Relaxed surfaces of NdRu2P2 (I4/mmm)

Miller indices refer to the conventional cell with roughly a = 4.0 Å, c = 9.9 Å. A slab's termination, or an adsorbate's site, needn't be the most stable one. Unless it was free, the lattice is the bulk crystal's, which may come from another functional.

A (001) slab (4 Nd, 8 P and 8 Ru atoms), relaxed in RPBE:
20
Lattice="4.0658 0 0 0 8.1315 0 0 0 26.0203" pbc="T T F"
Nd 0 0 8.144
P 2.033 1.971 9.168
P 2.033 6.16 9.168
Ru 2.033 4.066 10.326
Ru 0 2.023 10.413
Ru 0 6.109 10.413
Ru 2.033 0 10.515
P 0 4.066 11.476
P 0 0 11.63
Nd 2.033 2.076 13.01
Nd 2.033 6.056 13.01
P 0 0 14.39
P 0 4.066 14.545
Ru 2.033 0 15.506
Ru 0 2.023 15.607
Ru 0 6.109 15.607
Ru 2.033 4.066 15.695
P 2.033 1.971 16.853
P 2.033 6.16 16.853
Nd 0 0 17.876

A (001) slab with H added as an adsorbate (1 H, 8 Nd, 16 P and 16 Ru atoms), relaxed in RPBE with the first 26 atoms held:
41
Lattice="8.1315 0 0 0 8.1315 0 0 0 26.0203" pbc="T T F"
Nd 0 0 6.894
Nd 4.066 0 6.894
P 2.033 1.971 7.918
P 6.099 1.971 7.918
P 2.033 6.16 7.918
P 6.099 6.16 7.918
Ru 2.033 4.066 9.076
Ru 6.099 4.066 9.076
Ru 0 2.023 9.163
Ru 4.066 2.023 9.163
Ru 0 6.109 9.163
Ru 4.066 6.109 9.163
Ru 2.033 0 9.265
Ru 6.099 0 9.265
P 0 4.066 10.226
P 4.066 4.066 10.226
P 0 0 10.38
P 4.066 0 10.38
Nd 2.033 2.076 11.76
Nd 6.099 2.076 11.76
Nd 2.033 6.056 11.76
Nd 6.099 6.056 11.76
P 0 0 13.14
P 4.066 0 13.14
P 0 4.066 13.295
P 4.066 4.066 13.295
Ru 6.099 0 14.244
Ru 2.033 0 14.261
Ru 4.075 2.019 14.36
Ru 8.122 2.019 14.36
Ru 2.033 4.066 14.424
Ru 4.075 6.112 14.36
Ru 8.123 6.112 14.36
Ru 6.099 4.066 14.461
P 2.033 1.997 15.551
P 6.099 1.95 15.611
P 2.033 6.134 15.551
P 6.099 6.181 15.611
Nd 0.167 0 16.745
Nd 3.899 0 16.745
H 2.033 0 18.138

A (001) slab with H added as an adsorbate (1 H, 8 Nd, 16 P and 16 Ru atoms), relaxed in RPBE with the first 26 atoms held:
41
Lattice="8.1315 0 0 0 8.1315 0 0 0 26.0203" pbc="T T F"
Nd 0 0 6.894
Nd 4.066 0 6.894
P 2.033 1.971 7.918
P 6.099 1.971 7.918
P 2.033 6.16 7.918
P 6.099 6.16 7.918
Ru 2.033 4.066 9.076
Ru 6.099 4.066 9.076
Ru 0 2.023 9.163
Ru 4.066 2.023 9.163
Ru 0 6.109 9.163
Ru 4.066 6.109 9.163
Ru 2.033 0 9.265
Ru 6.099 0 9.265
P 0 4.066 10.226
P 4.066 4.066 10.226
P 0 0 10.38
P 4.066 0 10.38
Nd 2.033 2.076 11.76
Nd 6.099 2.076 11.76
Nd 2.033 6.056 11.76
Nd 6.099 6.056 11.76
P 0 0 13.14
P 4.066 0 13.14
P 0 4.066 13.295
P 4.066 4.066 13.295
Ru 2.036 0 14.245
Ru 6.095 0 14.245
Ru 0 2.024 14.346
Ru 0 6.108 14.347
Ru 4.066 2.02 14.358
Ru 2.035 4.066 14.442
Ru 6.097 4.066 14.442
Ru 4.066 6.112 14.358
P 2.031 1.966 15.581
P 6.1 1.966 15.581
P 2.031 6.166 15.582
P 6.1 6.166 15.582
Nd 4.066 0 16.654
Nd 0 0.003 16.796
H 0 0.012 18.937

A (001) slab with CH3 added as an adsorbate (1 C, 3 H, 8 Nd, 16 P and 16 Ru atoms), relaxed in RPBE with the first 26 atoms held:
44
Lattice="8.1315 0 0 0 8.1315 0 0 0 26.0203" pbc="T T F"
Nd 0 0 6.894
Nd 4.066 0 6.894
P 2.033 1.971 7.918
P 6.099 1.971 7.918
P 2.033 6.16 7.918
P 6.099 6.16 7.918
Ru 2.033 4.066 9.076
Ru 6.099 4.066 9.076
Ru 0 2.023 9.163
Ru 4.066 2.023 9.163
Ru 0 6.109 9.163
Ru 4.066 6.109 9.163
Ru 2.033 0 9.265
Ru 6.099 0 9.265
P 0 4.066 10.226
P 4.066 4.066 10.226
P 0 0 10.38
P 4.066 0 10.38
Nd 2.033 2.076 11.76
Nd 6.099 2.076 11.76
Nd 2.033 6.056 11.76
Nd 6.099 6.056 11.76
P 0 0 13.14
P 4.066 0 13.14
P 0 4.066 13.295
P 4.066 4.066 13.295
Ru 2.033 0 14.246
Ru 6.099 0 14.251
Ru 0.009 2.019 14.359
Ru 4.056 2.02 14.357
Ru 6.099 4.066 14.422
Ru 0.009 6.113 14.359
Ru 4.056 6.112 14.357
Ru 2.033 4.066 14.464
P 6.098 1.997 15.545
P 6.098 6.135 15.545
P 2.033 1.949 15.613
P 2.033 6.182 15.613
Nd 4.251 -0.001 16.756
Nd 7.946 8.131 16.75
C 6.037 0.002 18.774
H 5.542 0.908 19.181
H 5.492 7.257 19.186
H 6.995 8.105 19.341
